Relaxed structures from a DFT study of interstitial H near the interface of Hf0.5Zr0.5O2/SiO2 on Si(001)

They can include metastable forms and reference structures, such as a clean host or a free molecule. Learned potentials proposed many of the starting structures, and made any amorphous part.

A periodic cell (H9Hf34O260Si244Zr32, charge -1), relaxed in HSE06:
579
Lattice="10.8885 10.8885 0 -10.8885 10.8885 0 1.0861 -0.355 38.0228" pbc="T T T"
O -2.528 8.098 0.232
O -8.001 13.606 0.18
O 2.892 13.6 0.181
O -2.53 18.99 0.23
Si -1.393 9.259 0.271
Si -6.827 14.733 0.301
Si 4.064 14.729 0.297
Si -1.392 20.148 0.26
Si 1.627 1.719 0.435
Si 2.047 7.055 0.378
Si -6.743 9.38 0.446
Si 1.635 12.598 0.442
Si 2.041 17.935 0.372
Si -3.651 6.962 0.513
Si 4.152 9.387 0.456
Si -3.655 17.857 0.516
Si -1.673 3.566 0.635
Si -3.356 12.67 0.593
Si 7.538 12.678 0.587
Si -1.678 14.449 0.641
Si 0.285 8.148 1.556
Si -8.021 10.935 1.639
Si 0.283 19.033 1.551
Si 3.061 5.459 1.728
Si -2.368 10.896 1.73
Si 2.873 10.936 1.652
Si 8.522 10.899 1.724
Si -5.181 13.667 1.679
Si 5.71 13.667 1.678
Si 3.06 16.344 1.724
Si -2.539 5.379 1.821
Si -5.213 8.185 1.768
Si 5.677 8.189 1.779
Si -2.543 16.267 1.818
Si 0.139 2.756 1.876
Si 0.141 13.64 1.873
Si -1.057 6.791 3.009
Si -9.321 9.525 3.014
Si 1.569 9.526 3.02
Si -6.576 12.26 2.996
Si 4.316 12.264 3.003
Si -1.059 17.677 3.006
Si 1.602 4.154 3.085
Si -6.51 6.791 3.14
Si 4.379 6.792 3.146
Si -3.812 9.564 3.066
Si 7.08 9.569 3.07
Si 1.601 15.04 3.082
Si -1.068 1.285 3.21
Si -3.923 4.102 3.18
Si -1.065 12.171 3.208
Si -3.924 14.99 3.178
Si -7.934 8.185 4.403
Si -2.436 8.161 4.388
Si 2.954 8.186 4.408
Si -5.213 10.913 4.402
Si 5.677 10.914 4.407
Si -7.914 13.625 4.395
Si 2.972 13.627 4.398
Si -2.435 19.048 4.388
Si -2.498 2.704 4.462
Si 0.259 5.489 4.456
Si -10.588 10.831 4.512
Si 0.299 10.832 4.514
Si -2.495 13.59 4.454
Si 0.257 16.374 4.454
Si -5.204 5.465 4.555
Si -5.203 16.351 4.555
Si -1.107 4.094 5.792
Si -3.784 6.833 5.821
Si 1.613 6.841 5.804
Si -6.555 9.539 5.778
Si -1.106 9.493 5.816
Si 4.331 9.54 5.781
Si -3.858 12.246 5.8
Si 7.025 12.247 5.809
Si -9.234 12.256 5.804
Si 1.65 12.257 5.806
Si -6.588 14.962 5.824
Si -1.109 14.974 5.789
Si 4.297 14.967 5.825
Si -3.783 17.718 5.82
Si 1.614 17.726 5.799
Si -1.103 20.378 5.815
Si 0.269 2.731 7.148
Si -2.476 10.882 7.138
Si 8.414 10.879 7.135
Si -2.445 5.454 7.187
Si 2.961 5.468 7.154
Si -5.174 8.193 7.158
Si 0.255 8.16 7.19
Si 5.712 8.187 7.154
Si -7.882 10.906 7.179
Si 2.998 10.906 7.181
Si -5.194 13.616 7.162
Si 0.261 13.614 7.154
Si 5.679 13.617 7.169
Si -2.445 16.332 7.183
Si 2.957 16.357 7.16
Si 0.257 19.041 7.188
Si -1.116 1.364 8.485
Si -3.834 4.081 8.516
Si 1.618 4.114 8.515
Si -6.539 6.808 8.508
Si 4.351 6.801 8.508
Si -9.261 9.527 8.514
Si -3.807 9.545 8.532
Si 1.621 9.531 8.524
Si 7.08 9.538 8.523
Si -1.123 12.248 8.5
Si -6.512 12.265 8.547
Si -3.83 14.967 8.525
Si 1.61 14.998 8.517
Si -1.096 6.817 8.568
Si 4.351 12.267 8.555
Si -1.092 17.685 8.559
Si 0.23 -0.01 9.837
Si -2.48 2.707 9.87
Si 3.026 2.79 9.861
Si -5.182 5.445 9.878
Si 0.265 5.447 9.906
Si 5.709 5.446 9.887
Si -7.876 8.182 9.876
Si -2.469 8.187 9.927
Si 3.009 8.175 9.87
Si 8.421 8.166 9.902
Si -5.129 10.918 9.904
Si 0.217 10.871 9.858
Si 5.747 10.912 9.884
Si -2.478 13.597 9.891
Si 2.986 13.667 9.883
Si 0.262 16.323 9.917
Si 1.633 1.383 11.082
Si 1.582 12.268 11.131
Si -1.144 4.087 11.214
Si 1.643 6.825 11.238
Si -6.471 9.534 11.219
Si 4.417 9.523 11.205
Si -1.138 14.963 11.246
Si 1.649 17.707 11.233
Si 4.39 4.108 11.309
Si -3.846 6.804 11.254
Si 7.052 6.801 11.259
Si 9.766 9.547 11.263
Si -1.13 9.563 11.318
Si 7.087 12.244 11.298
Si -3.796 12.255 11.333
Si 4.381 14.991 11.289
Si 0.256 2.669 12.436
Si 3.017 10.95 12.402
Si -7.849 10.985 12.418
Si 0.199 13.532 12.534
Si -2.499 5.441 12.611
Si 3.03 5.527 12.626
Si 0.276 8.176 12.603
Si -2.486 16.333 12.626
Si 3.034 16.402 12.62
Si 0.29 19.087 12.57
Si -5.15 8.18 12.658
Si 5.752 8.189 12.653
Si 8.392 10.846 12.705
Si -5.129 13.632 12.717
Si 5.743 13.611 12.676
Si -2.489 10.891 12.778
Si 1.6 4.057 13.733
Si 1.632 14.912 13.736
Si -9.148 9.614 13.752
Si 1.716 9.614 13.769
Si -1.02 1.321 13.898
Si -1.105 6.816 13.945
Si 4.344 12.165 13.908
Si -1.075 17.73 13.913
Si -6.545 12.212 13.956
Si -3.813 4.088 14.08
Si -6.582 6.922 14.073
Si 4.318 6.938 14.061
Si -1.103 12.267 14.109
Si -3.79 15.001 14.129
Si -3.83 9.484 14.172
Si 7.085 9.475 14.183
Si 0.181 16.138 15.033
Si 2.694 2.538 15.1
Si 0.1 5.186 15.086
Si 2.735 13.373 15.088
Si 0.632 0.204 15.155
Si -2.063 2.921 15.211
Si -7.545 8.789 15.236
Si 3.326 8.774 15.239
Si 5.16 10.39 15.243
Si 0.62 11.089 15.2
Si -4.977 5.765 15.332
Si 5.926 5.793 15.327
Si -5.729 10.409 15.255
Si 8.349 7.834 15.493
Si -2.59 7.853 15.479
Si -2.085 13.964 15.473
O 1.623 1.417 15.607
O 1.646 12.284 15.634
O -0.983 4.076 15.672
O -0.929 15.101 15.663
O -3.765 6.766 15.753
O 7.144 6.781 15.785
H 1.021 16.784 16.063
H 0.871 5.822 16.174
O 3.11 3.336 16.45
O 3.305 14.119 16.405
O 0.374 10.235 16.576
H 5.43 10.851 16.635
O 8.429 12.954 16.553
O 0.382 21.173 16.557
O 5.179 5.434 16.721
O 2.535 8.625 16.7
O -8.327 8.705 16.702
H -5.447 10.835 16.655
O 5.202 16.321 16.765
O -1.934 8.109 16.967
O -2.479 13.481 16.967
O -1.829 18.931 16.965
Si 1.335 9.347 17.552
Si 1.382 20.345 17.55
O 6.939 14.664 17.663
Si 2.615 3.474 17.986
O -0.855 5.925 18.021
Si 8.082 13.588 18.004
O -4.633 14.34 18.039
H -0.278 14.346 18.004
Si 2.995 14.275 17.985
O -0.446 16.874 17.952
O 1.112 4.077 18.073
Si 5.274 4.705 18.147
Si 5.658 15.524 18.087
Si -1.079 7.521 18.227
O 0.371 8.248 18.245
O 1.903 15.443 18.231
Si -0.906 18.4 18.207
O 0.437 19.287 18.308
Si -3.188 13.683 18.438
O -1.46 3.392 18.579
O 3.756 4.417 18.644
O 2.577 12.851 18.583
O 4.41 14.679 18.642
Si 0.302 15.553 18.566
O 2.718 2.036 18.68
Si -0.314 4.547 18.699
O 2.039 10.271 18.674
O -8.802 10.394 18.655
O -3.671 12.221 18.938
O 7.414 12.518 18.997
O -4.755 5.569 19.309
O 5.964 5.647 19.272
Si 2.04 11.661 19.517
O -2.294 14.416 19.546
O -1.869 7.753 19.647
Si -8.775 11.734 19.566
O -1.718 18.493 19.627
O 0.589 1.284 19.923
O 0.504 12.051 19.865
O -4.319 9.96 20.003
O 6.642 10.156 19.997
Si -3.461 11.33 20.248
O 0.12 15.678 20.163
O -0.109 4.828 20.264
Si 7.511 11.515 20.268
O -1.849 11.068 20.352
O 9.114 11.245 20.412
Si -4.73 16.234 20.839
Si -4.478 5.204 20.861
O -7.936 11.527 20.918
O 2.91 11.509 20.859
Si -0.603 11.842 20.997
Si -0.506 1.085 21.07
O -3.051 4.546 21.181
Si -1.715 8.013 21.248
Si -1.627 18.793 21.224
Hf 5.917 8.867 21.311
Zr -1.315 15.226 21.346
Hf -4.949 8.772 21.398
O -5.742 15.083 21.391
O -3.272 15.905 21.444
O 5.937 6.777 21.533
O 5.267 15.097 21.455
O -4.542 6.67 21.554
O -0.53 8.959 21.589
O -0.61 19.907 21.626
O 3.19 5.825 21.725
O -3.844 11.992 21.666
O 7.069 12.148 21.674
O 3.19 16.659 21.696
O -0.972 13.243 21.797
O -0.85 2.464 21.915
Zr -1.14 4.518 21.865
O -6.82 8.235 21.854
O 7.798 8.368 21.865
O 4.034 8.374 21.974
O -1.583 6.616 22.117
O -3.048 8.581 22.079
O -1.395 17.429 22.128
O 2.779 3.185 22.23
Si 3.798 4.416 22.24
O 1.485 7.716 22.238
O 2.851 14.06 22.161
Si 3.876 15.289 22.216
O 1.479 18.593 22.178
O 0.023 11.158 22.33
O 0.11 0.329 22.366
Si 2.964 7.249 22.438
Si 2.951 18.095 22.387
O -5.55 10.269 22.647
O 5.396 10.314 22.604
Hf 3.108 11.95 22.774
Hf -7.769 11.959 22.835
O 0.206 15.47 23.019
Zr 0.648 20.172 23.136
O 0.374 4.82 23.236
Zr 0.632 9.272 23.173
Zr -3.386 17.4 23.172
O -8.335 9.993 23.304
O 2.513 10.021 23.325
Zr -3.323 6.661 23.395
Hf -4.352 11.734 23.577
Hf 6.548 11.797 23.563
O -6.027 12.85 23.623
O 4.846 12.854 23.586
O 1.524 12.71 23.653
O 1.565 1.839 23.799
O 3.776 4.639 23.897
O -4.46 5.045 23.889
Hf -0.531 12.499 23.876
O 3.811 15.51 23.864
O -4.546 15.879 23.852
Hf -0.479 1.585 23.994
O -2.061 4.913 24.001
O -2.558 12.88 23.999
O 8.383 12.909 24.046
O -2.154 15.75 24.004
O 3.297 7.242 24.105
O -5.07 7.631 24.064
O 5.835 7.625 24.06
Hf 1.752 14.73 24.073
O 3.286 18.129 24.056
Zr -6.512 9.218 24.193
Zr 4.412 9.218 24.152
Hf 1.817 3.846 24.269
Zr -0.531 16.941 24.441
O -2.268 18.323 24.633
O 0.531 7.864 24.746
O 0.497 18.807 24.665
Zr -0.492 6.056 24.822
O -0.319 10.715 24.77
O 10.61 10.673 24.793
O -2.206 7.48 24.862
O 6.199 10.202 24.906
Hf 5.009 5.973 25.026
O -4.682 10.16 24.956
Zr -3.424 14.534 25.043
Hf 4.971 16.836 25.03
O -7.201 11.22 25.125
O 3.678 11.246 25.112
Zr 7.466 14.541 25.077
O 0.076 13.933 25.249
O 1.306 16.419 25.226
O 0.08 3.077 25.345
O 1.349 5.508 25.541
O 6.518 12.627 25.546
O -4.347 12.567 25.585
Zr 4.465 13.129 25.729
Zr -6.363 13.116 25.794
O 2.634 13.939 25.85
O 2.68 3.016 25.981
O -5.338 14.934 26.005
O 5.523 14.951 26.001
Hf 2.02 18.205 25.994
Hf 2.125 7.351 26.073
O -7.261 8.754 26.071
O 3.677 8.803 26.071
O 6.671 6.302 26.344
O -4.251 6.309 26.383
O -1.069 16.992 26.439
O 8.559 9.781 26.464
O 3.635 16.946 26.529
O 3.734 6.07 26.569
Hf 8.302 7.586 26.637
O -2.286 9.78 26.602
O -1.159 6.004 26.685
Hf 10.474 10.397 26.831
Hf -0.377 10.489 26.811
Zr -4.079 10.678 26.817
Zr 6.788 10.665 26.777
O 1.427 0.771 26.942
Hf -2.634 7.61 26.863
O 1.236 9.15 26.929
O 1.446 11.693 26.917
O 1.264 20.029 26.919
O -2.954 3.772 26.977
Zr -7.895 10.477 26.956
Zr 3.006 10.498 26.964
O -2.926 14.657 26.954
O 9.899 12.33 27.141
O -0.965 12.394 27.137
Hf 0.896 13.626 27.118
Hf 0.901 2.708 27.245
O -6.207 11.799 27.407
O 4.652 11.846 27.386
O -4.387 8.829 27.631
O 6.465 8.862 27.595
Zr -4.373 15.852 27.931
O -0.915 18.953 27.905
Zr 6.442 15.841 27.954
O 1.645 17.639 28.009
O 1.905 6.918 28.121
O -0.969 7.912 28.124
O 7.223 12.045 28.22
O -3.634 12.082 28.232
O -0.494 14.868 28.183
O -0.544 3.922 28.275
O 2.238 14.614 28.337
O 2.215 3.799 28.402
Hf 8.829 13.399 28.439
Hf -2.017 13.456 28.46
O -5.987 14.583 28.523
Zr 3.274 16.353 28.509
Hf -0.815 16.862 28.539
O -2.768 17.085 28.467
Zr 3.357 5.497 28.554
O -2.926 6.192 28.625
O 4.861 14.604 28.552
Hf -0.986 5.869 28.834
O -5.777 6.436 28.881
O 5.221 6.434 28.901
O -8.123 9.662 28.94
O 2.745 9.727 28.942
O -0.297 10.339 28.912
O 10.596 10.358 28.942
Zr 0.786 8.524 29.039
Zr 0.797 19.459 29.023
Zr -5.294 12.812 29.264
Zr 5.562 12.789 29.254
O 0.913 1.882 29.445
Hf 5.767 8.372 29.434
Hf -5.145 8.346 29.454
O 0.848 12.79 29.471
O -3.605 14.397 29.48
O 7.258 14.361 29.479
O -5.514 10.461 29.697
O 5.372 10.504 29.699
O -7.166 12.397 29.965
O 3.696 12.408 29.962
O 0.066 17.909 30.115
O 0.154 6.932 30.192
Hf 2.359 2.983 30.28
O -1.698 12.72 30.323
O 9.229 12.769 30.331
Hf 2.313 13.863 30.258
O 7.365 8.235 30.445
O 2.765 16.017 30.395
O 2.92 5.11 30.451
O -3.545 8.229 30.467
Hf -7.304 10.364 30.583
Hf 3.577 10.378 30.584
Zr -0.051 11.381 30.64
Zr 10.872 11.399 30.662
O -1.362 4.663 30.848
O -1.345 15.429 30.886
O -6.482 8.489 30.985
O 4.414 8.502 30.963
O 0.873 9.361 30.954
O 0.906 20.271 30.957
O -5.056 13.398 31.331
O 5.846 13.367 31.33
Zr 7.899 14.138 31.472
Zr -2.971 14.155 31.48
O 1.958 0.872 31.693
O 1.055 3.71 31.721
O 1.944 11.733 31.682
O 1.082 14.542 31.799
Si -3.187 8.442 32.023
Si 7.701 8.437 32.007
Si -0.311 4.508 32.053
O 3.546 14.328 32.079
Si -0.298 15.341 32.082
O 3.5 3.39 32.156
O -3.819 4.945 32.184
Hf 0.262 7.87 32.211
O -3.815 15.843 32.187
Hf 0.251 18.753 32.181
O 2.4 7.227 32.332
O -1.724 7.885 32.272
O 2.395 18.114 32.326
O -1.729 18.776 32.281
O -3.427 9.987 32.408
O 7.459 9.985 32.391
O -1.013 11.016 32.381
O 9.876 11.014 32.373
Zr 2.515 5.201 32.545
Zr 2.51 16.085 32.531
Si -6.061 13.5 32.607
Si 4.822 13.507 32.588
O 0.344 16.709 32.644
O 0.339 5.826 32.706
O -3.071 12.633 32.743
O 7.82 12.624 32.734
O 6.511 7.622 32.847
O -7.669 9.86 32.774
O 3.223 9.86 32.78
O -4.37 7.62 32.866
Hf -6.835 7.971 33.03
Hf 4.067 7.975 33.017
Si -2.481 11.167 33.023
Si 8.405 11.156 33.016
O -6.628 12.026 33.001
O 4.223 12.051 32.99
O 4.746 5.981 33.054
Si -8.134 11.381 33.077
Si 2.731 11.376 33.073
O 4.747 16.871 33.051
O -1.078 3.597 33.186
Si -4.496 5.971 33.197
Si 6.391 5.974 33.197
O -1.056 14.476 33.253
O -5.457 14.211 33.947
O 5.417 14.211 33.937
O 0.305 8.71 34.015
O 0.301 19.578 33.996
O 1.94 0.791 34.407
O 1.922 11.682 34.405
O 2.45 5.246 34.506
O 2.429 16.129 34.492
O -3.681 5.858 34.609
O -2.625 10.976 34.648
O 8.261 10.966 34.639
O -3.686 16.756 34.611
Si -0.874 3.443 34.836
O 3.431 7.663 34.891
Si -0.87 14.331 34.891
O 3.413 18.542 34.897
O 0.647 2.888 35.202
O 0.65 13.774 35.257
O -1.617 18.355 35.349
O 3.503 2.541 35.449
O -1.243 4.908 35.4
O -1.606 7.463 35.352
O -2.06 13.394 35.415
O 8.83 13.391 35.362
O -1.25 15.801 35.444
Si -0.123 19.028 35.439
Si 1.979 1.949 35.548
Si 2.473 6.501 35.523
Si -0.115 8.145 35.452
O 3.501 13.419 35.451
Si -5.762 13.691 35.473
Si 5.123 13.686 35.464
Si 2.454 17.377 35.52
Si -2.385 6.064 35.577
O -4.667 12.478 35.627
O 6.225 12.477 35.609
Si 1.979 12.825 35.562
Si -2.395 16.958 35.587
Si -3.059 12.14 35.675
Si 7.833 12.143 35.656
O 0.966 7.009 35.836
O 0.949 17.887 35.833
O -0.068 9.226 36.699
O -5.434 14.692 36.723
O 5.455 14.684 36.717
O -0.069 20.112 36.686
O 1.904 1.252 37.012
O 2.916 5.936 36.986
O 1.921 12.109 37.018
O 2.901 16.812 36.981
O -3 6.006 37.081
O -3.023 16.914 37.086
O -2.734 11.669 37.179
O 8.167 11.692 37.163
H -0.105 3.642 37.332
H -5.007 9.6 37.261
H 5.891 9.61 37.275
H -0.105 14.531 37.343
O -6.737 7.894 37.991
O 4.156 7.905 38
